Relaxed crystal structures

ZnAl2GeSe6 (P-31m), relaxed in r2SCAN+rVV10:
{"group": "P-31m", "cell": {"a": 6.288, "c": 6.218}, "sites": [["Zn", "1a", 0, 0, 0], ["Al", "2d", "1/3", "2/3", 0.5], ["Ge", "1b", 0, 0, 0.5], ["Se", "6k", 0.3328, 0, 0.2651]]}

ZnAl2GeSe6 (Fdd2), relaxed in r2SCAN+rVV10:
{"group": "Fdd2", "cell": {"a": 7.874, "b": 7.915, "c": 31.516}, "sites": [["Al", "8a", 0, 0, 0], ["Zn", "8a", 0, 0, 0.5008], ["Al", "8a", 0, 0, 0.3361], ["Ge", "8a", 0, 0, 0.663], ["Se", "16b", 0.2435, 0.0067, 0.0447], ["Se", "16b", 0.5082, 0.7472, 0.1252], ["Se", "16b", 0.2425, 0.0036, 0.2048]]}

ZnAl2GeSe6 (Pna21), relaxed in r2SCAN+rVV10:
{"group": "Pna2_1", "cell": {"a": 19.755, "b": 7.876, "c": 6.351}, "sites": [["Ge", "4a", 0.0226, 0.122, 0], ["Al", "4a", 0.3627, 0.1373, -0.0028], ["Al", "4a", 0.6921, 0.116, 0.0012], ["Zn", "4a", 0.6968, 0.62, 0.0028], ["Se", "4a", 0.0232, 0.136, 0.3753], ["Se", "4a", 0.365, 0.1306, 0.3762], ["Se", "4a", 0.6858, 0.1246, 0.3779], ["Se", "4a", 0.025, 0.6313, 0.3624], ["Se", "4a", 0.3633, 0.6333, 0.3603], ["Se", "4a", 0.693, 0.6074, 0.3881]]}

ZnAl2GeSe6 (P-4), relaxed in r2SCAN+rVV10:
{"group": "P-4", "cell": {"a": 7.875, "c": 31.633}, "sites": [["Al", "1a", 0, 0, 0], ["Al", "1c", 0.5, 0.5, 0], ["Al", "4h", 0.25, 0.7503, 0.0852], ["Zn", "4h", 0.25, 0.2498, 0.0852], ["Al", "2g", 0, 0.5, 0.1702], ["Al", "2g", 0, 0.5, 0.8294], ["Al", "4h", 0.2457, 0.2527, 0.2553], ["Zn", "4h", 0.2449, 0.7476, 0.2562], ["Al", "2e", 0, 0, 0.342], ["Ge", "2f", 0.5, 0.5, 0.3419], ["Ge", "4h", 0.2524, 0.7567, 0.4201], ["Ge", "2g", 0, 0.5, 0.4993], ["Se", "4h", 0.2581, 0.9951, 0.0401], ["Se", "4h", 0.7579, 0.495, 0.0402], ["Se", "4h", 0.5047, 0.2576, 0.1303], ["Se", "4h", 0.0046, 0.7585, 0.1303], ["Se", "4h", 0.2437, 0.0042, 0.2114], ["Se", "4h", 0.7411, 0.5037, 0.21], ["Se", "4h", 0.4942, 0.2431, 0.3003], ["Se", "4h", 0.9934, 0.74, 0.3011], ["Se", "4h", 0.2586, 0.0047, 0.3797], ["Se", "4h", 0.7524, 0.5054, 0.3812], ["Se", "4h", 0.4989, 0.2572, 0.462], ["Se", "4h", 0.9943, 0.7531, 0.4587]]}

ZnAl2GeSe6 (Cc), relaxed in r2SCAN+rVV10:
{"group": "Cc", "cell": {"a": 7.065, "b": 24.159, "c": 7.365, "beta": 121.88}, "sites": [["Al", "4a", 0, 0.8726, 0], ["Al", "4a", 0.1527, 0.0071, 0.2969], ["Ge", "4a", 0.9451, 0.7382, 0.7632], ["Zn", "4a", 0.6537, 0.9205, 0.3315], ["Se", "4a", 0.856, 0.9399, 0.1355], ["Se", "4a", 0.7832, 0.7914, 0.9109], ["Se", "4a", 0.3713, 0.8557, 0.3106], ["Se", "4a", -0.0028, 0.9027, 0.6879], ["Se", "4a", 0.4037, 0.0033, 0.172], ["Se", "4a", 0.3284, 0.7452, 0.9039]]}

ZnAl2GeSe6 (P1), relaxed in r2SCAN+rVV10:
{"group": "P1", "cell": {"a": 6.604, "b": 5.562, "c": 59.217, "alpha": 90.01, "beta": 94.14, "gamma": 65.19}, "sites": [["Ge", "1a", 0, 0, 0], ["Al", "1a", 0.4945, 0.7542, 0.0847], ["Al", "1a", -0.0183, 0.5114, 0.1684], ["Al", "1a", 0.4685, 0.2694, 0.2523], ["Al", "1a", -0.0448, 0.0273, 0.3361], ["Al", "1a", 0.442, 0.7852, 0.42], ["Al", "1a", -0.0713, 0.543, 0.5038], ["Al", "1a", 0.4146, 0.3019, 0.5877], ["Al", "1a", -0.0869, 0.0586, 0.672], ["Ge", "1a", 0.4225, 0.8012, 0.7527], ["Ge", "1a", -0.0478, 0.5354, 0.835], ["Ge", "1a", 0.4848, 0.2664, 0.9175], ["Al", "1a", 0.6325, 0.6988, 0.021], ["Al", "1a", 0.1158, 0.4433, 0.1056], ["Al", "1a", 0.6024, 0.2015, 0.1893], ["Al", "1a", 0.0892, 0.9594, 0.2732], ["Al", "1a", 0.5759, 0.7173, 0.357], ["Al", "1a", 0.0626, 0.4752, 0.4409], ["Al", "1a", 0.5495, 0.2329, 0.5247], ["Al", "1a", 0.0361, 0.9906, 0.6086], ["Ge", "1a", 0.5299, 0.7313, 0.6918], ["Ge", "1a", 0.0514, 0.4876, 0.7729], ["Ge", "1a", 0.5814, 0.2213, 0.8553], ["Ge", "1a", 0.1122, 0.9517, 0.9379], ["Zn", "1a", 0.2566, 0.3766, 0.0428], ["Zn", "1a", 0.7397, 0.1328, 0.1267], ["Zn", "1a", 0.2264, 0.8911, 0.2106], ["Zn", "1a", 0.7132, 0.649, 0.2944], ["Zn", "1a", 0.2, 0.4069, 0.3783], ["Zn", "1a", 0.6867, 0.1648, 0.4621], ["Zn", "1a", 0.1736, 0.9226, 0.5459], ["Zn", "1a", 0.6598, 0.6789, 0.6297], ["Se", "1a", 0.9316, 0.2723, 0.0332], ["Se", "1a", 0.4177, 0.0283, 0.1169], ["Se", "1a", 0.9049, 0.7863, 0.2006], ["Se", "1a", 0.3918, 0.5442, 0.2844], ["Se", "1a", 0.8785, 0.3021, 0.3683], ["Se", "1a", 0.3652, 0.06, 0.4521], ["Se", "1a", 0.852, 0.8177, 0.536], ["Se", "1a", 0.338, 0.5747, 0.62], ["Se", "1a", 0.8461, 0.3442, 0.7029], ["Se", "1a", 0.3601, 0.0812, 0.7844], ["Se", "1a", 0.8895, 0.8141, 0.8668], ["Se", "1a", 0.4228, 0.5464, 0.9493], ["Se", "1a", 0.6855, 0.922, 0.9897], ["Se", "1a", 0.1686, 0.6799, 0.0742], ["Se", "1a", 0.6554, 0.4377, 0.158], ["Se", "1a", 0.142, 0.1958, 0.2419], ["Se", "1a", 0.6288, 0.9537, 0.3257], ["Se", "1a", 0.1155, 0.7116, 0.4096], ["Se", "1a", 0.6023, 0.4694, 0.4934], ["Se", "1a", 0.0892, 0.2264, 0.5772], ["Se", "1a", 0.5806, 0.9848, 0.6611], ["Se", "1a", 0.1086, 0.7084, 0.7415], ["Se", "1a", 0.6379, 0.4425, 0.824], ["Se", "1a", 0.1675, 0.1777, 0.9068], ["Se", "1a", 0.3243, 0.5857, 0.0091], ["Se", "1a", 0.8102, 0.3402, 0.093], ["Se", "1a", 0.2968, 0.0979, 0.1769], ["Se", "1a", 0.7836, 0.8558, 0.2607], ["Se", "1a", 0.2703, 0.6137, 0.3446], ["Se", "1a", 0.7571, 0.3716, 0.4284], ["Se", "1a", 0.244, 0.1295, 0.5122], ["Se", "1a", 0.7297, 0.8883, 0.5962], ["Se", "1a", 0.2176, 0.6446, 0.6821], ["Se", "1a", 0.7332, 0.3947, 0.765], ["Se", "1a", 0.2639, 0.1278, 0.8471], ["Se", "1a", 0.7972, 0.8574, 0.9289], ["Se", "1a", 0.077, 0.2236, 0.9705], ["Se", "1a", 0.5824, 0.9628, 0.0538], ["Se", "1a", 0.0686, 0.7205, 0.1373], ["Se", "1a", 0.5554, 0.4784, 0.2211], ["Se", "1a", 0.0422, 0.2363, 0.305], ["Se", "1a", 0.5289, 0.9942, 0.3888], ["Se", "1a", 0.0156, 0.7521, 0.4726], ["Se", "1a", 0.5023, 0.51, 0.5565], ["Se", "1a", -0.0112, 0.2693, 0.6401], ["Se", "1a", 0.4797, 1.0304, 0.7222], ["Se", "1a", 0.0141, 0.7641, 0.8048], ["Se", "1a", 0.5416, 0.4986, 0.8873]]}

ZnAl2GeSe6 (P2), relaxed in r2SCAN+rVV10:
{"group": "P2", "cell": {"a": 11.124, "b": 31.666, "c": 5.564, "beta": 90}, "sites": [["Al", "1a", 0, 0, 0], ["Al", "1c", 0.5, -0.0001, 0], ["Al", "1b", 0, 0.0854, 0.5], ["Al", "1d", 0.5, 0.085, 0.5], ["Zn", "2e", 0.2499, 0.0851, -0.0005], ["Al", "2e", 0.2506, 0.1703, 0.4992], ["Al", "2e", 0.2478, 0.2552, -0.0059], ["Zn", "1b", 0, 0.2567, 0.5], ["Zn", "1d", 0.5, 0.2557, 0.5], ["Al", "1a", 0, 0.3421, 0], ["Ge", "1c", 0.5, 0.3417, 0], ["Ge", "1b", 0, 0.4188, 0.5], ["Ge", "1d", 0.5, 0.4213, 0.5], ["Ge", "2e", 0.2479, 0.4999, 0.5038], ["Ge", "2e", 0.251, 0.5797, 0.0086], ["Ge", "1a", 0, 0.6582, 0], ["Al", "1c", 0.5, 0.6578, 0], ["Al", "1b", 0, 0.745, 0.5], ["Al", "1d", 0.5, 0.7442, 0.5], ["Zn", "2e", 0.2534, 0.7437, -0.0049], ["Al", "2e", 0.2499, 0.8295, 0.4991], ["Al", "2e", 0.2499, 0.9147, -0.0002], ["Zn", "1b", 0, 0.9149, 0.5], ["Zn", "1d", 0.5, 0.9147, 0.5], ["Se", "2e", 0.1265, 0.0402, 0.2631], ["Se", "2e", 0.6268, 0.04, 0.2631], ["Se", "2e", 0.3817, 0.1301, 0.2462], ["Se", "2e", 0.8811, 0.1304, 0.2467], ["Se", "2e", 0.1239, 0.2107, 0.2388], ["Se", "2e", 0.622, 0.2105, 0.2376], ["Se", "2e", 0.3673, 0.3008, 0.2518], ["Se", "2e", 0.8675, 0.3006, 0.2538], ["Se", "2e", 0.1307, 0.3804, 0.2518], ["Se", "2e", 0.6305, 0.3804, 0.2497], ["Se", "2e", 0.3762, 0.4611, 0.2416], ["Se", "2e", 0.8758, 0.4596, 0.2397], ["Se", "2e", 0.1186, 0.5392, 0.2495], ["Se", "2e", 0.6222, 0.5398, 0.2466], ["Se", "2e", 0.1241, 0.6194, 0.741], ["Se", "2e", 0.6268, 0.6196, 0.7371], ["Se", "2e", 0.127, 0.6992, 0.2638], ["Se", "2e", 0.6258, 0.6992, 0.2662], ["Se", "2e", 0.119, 0.7892, 0.7542], ["Se", "2e", 0.6191, 0.7894, 0.7539], ["Se", "2e", 0.1229, 0.8697, 0.2369], ["Se", "2e", 0.6235, 0.8696, 0.2373], ["Se", "2e", 0.1316, 0.9599, 0.7468], ["Se", "2e", 0.6316, 0.9597, 0.7468]]}

ZnAl2GeSe6 (P2), relaxed in r2SCAN+rVV10:
{"group": "P2", "cell": {"a": 5.568, "b": 31.652, "c": 5.564, "beta": 89.95}, "sites": [["Al", "1a", 0, 0, 0], ["Al", "1b", 0, 0.0859, 0.5], ["Zn", "1c", 0.5, 0.0856, 0], ["Al", "1d", 0.5, 0.1704, 0.5], ["Al", "1c", 0.5, 0.256, 0], ["Zn", "1b", 0, 0.2568, 0.5], ["Ge", "1a", 0, 0.3436, 0], ["Ge", "1b", 0, 0.4236, 0.5], ["Ge", "1d", 0.5, 0.5038, 0.5], ["Ge", "1c", 0.5, 0.5832, 0], ["Al", "1a", 0, 0.6599, 0], ["Al", "1b", 0, 0.7454, 0.5], ["Zn", "1c", 0.5, 0.7444, 0], ["Al", "1d", 0.5, 0.8296, 0.5], ["Al", "1c", 0.5, 0.9154, 0], ["Zn", "1b", 0, 0.9153, 0.5], ["Se", "2e", 0.2525, 0.0414, 0.2623], ["Se", "2e", 0.7638, 0.1316, 0.2456], ["Se", "2e", 0.2472, 0.212, 0.2396], ["Se", "2e", 0.7356, 0.3019, 0.2528], ["Se", "2e", 0.2598, 0.3812, 0.2507], ["Se", "2e", 0.7433, 0.4604, 0.2416], ["Se", "2e", 0.2402, 0.5395, 0.2399], ["Se", "2e", 0.2483, 0.6197, 0.7381], ["Se", "2e", 0.2526, 0.7006, 0.2653], ["Se", "2e", 0.2367, 0.7908, 0.7551], ["Se", "2e", 0.2473, 0.871, 0.238], ["Se", "2e", 0.2639, 0.9612, 0.7461]]}

ZnAl2GeSe6 (P21212), relaxed in r2SCAN+rVV10:
{"group": "P2_12_12", "cell": {"a": 5.543, "b": 11.195, "c": 15.797}, "sites": [["Zn", "2a", 0, 0, 0.0884], ["Zn", "2a", 0, 0, 0.7453], ["Al", "4c", 0.0031, 0.7486, 0.9164], ["Al", "4c", 0.0083, 0.7546, 0.2538], ["Ge", "2a", 0, 0, 0.4157], ["Ge", "2b", 0, 0.5, 0.4237], ["Se", "4c", 0.23, 0.622, 0.8236], ["Se", "4c", 0.2383, 0.3798, 0.0045], ["Se", "4c", 0.2409, 0.3734, 0.6602], ["Se", "4c", 0.2434, 0.1289, 0.5011], ["Se", "4c", 0.2432, 0.624, 0.165], ["Se", "4c", 0.2485, 0.8675, 0.657]]}

ZnAl2GeSe6 (C2), relaxed in r2SCAN+rVV10:
{"group": "C2", "cell": {"a": 63.567, "b": 5.513, "c": 11.197, "beta": 95.05}, "sites": [["Zn", "4c", 0.2713, 0.0001, 0.7606], ["Zn", "4c", 0.3137, 0.5001, 0.2818], ["Zn", "4c", 0.3571, 0, 0.8035], ["Zn", "4c", 0.3984, 0.5003, 0.3242], ["Al", "4c", 0.2712, 0.4999, 0.0098], ["Al", "4c", 0.2712, 0.5003, 0.5114], ["Al", "4c", 0.3137, 0, 0.0321], ["Al", "4c", 0.3137, 0.0002, 0.5315], ["Al", "4c", 0.3558, 0.4977, 0.0514], ["Al", "4c", 0.3558, 0.5024, 0.5544], ["Al", "4c", 0.3985, 0.0082, 0.5798], ["Al", "4c", 0.3985, 0.992, 0.0686], ["Ge", "4c", 0.4391, -0.0005, 0.8447], ["Ge", "4c", 0.4405, 0.0004, 0.3451], ["Ge", "4c", 0.4797, 0.4998, 0.8657], ["Ge", "4c", 0.4803, 0.5, 0.3643], ["Se", "4c", 0.2514, 0.2368, 0.1295], ["Se", "4c", 0.2514, 0.7634, 0.3719], ["Se", "4c", 0.2911, 0.2371, 0.3922], ["Se", "4c", 0.2911, 0.7631, 0.1489], ["Se", "4c", 0.2938, 0.7359, 0.6507], ["Se", "4c", 0.2938, 0.2643, 0.8931], ["Se", "4c", 0.3362, 0.2349, 0.1722], ["Se", "4c", 0.3362, 0.7653, 0.414], ["Se", "4c", 0.3337, 0.74, 0.9123], ["Se", "4c", 0.3338, 0.2601, 0.6713], ["Se", "4c", 0.3762, 0.2418, 0.4372], ["Se", "4c", 0.3762, 0.7585, 0.189], ["Se", "4c", 0.3791, 0.7284, 0.693], ["Se", "4c", 0.3791, 0.2717, 0.936], ["Se", "4c", 0.4199, 0.7394, 0.9613], ["Se", "4c", 0.4199, 0.2601, 0.7087], ["Se", "4c", 0.4208, 0.7463, 0.4679], ["Se", "4c", 0.4207, 0.2544, 0.2026], ["Se", "4c", 0.4604, 0.2414, 0.9834], ["Se", "4c", 0.4604, 0.7564, 0.7275], ["Se", "4c", 0.4601, 0.7512, 0.2245], ["Se", "4c", 0.4601, 0.2507, 0.485], ["Se", "2a", 0, 0.2581, 0], ["Se", "2b", 0, 0.2614, 0.5], ["Se", "4c", 0.5002, 0.2398, 0.2505]]}
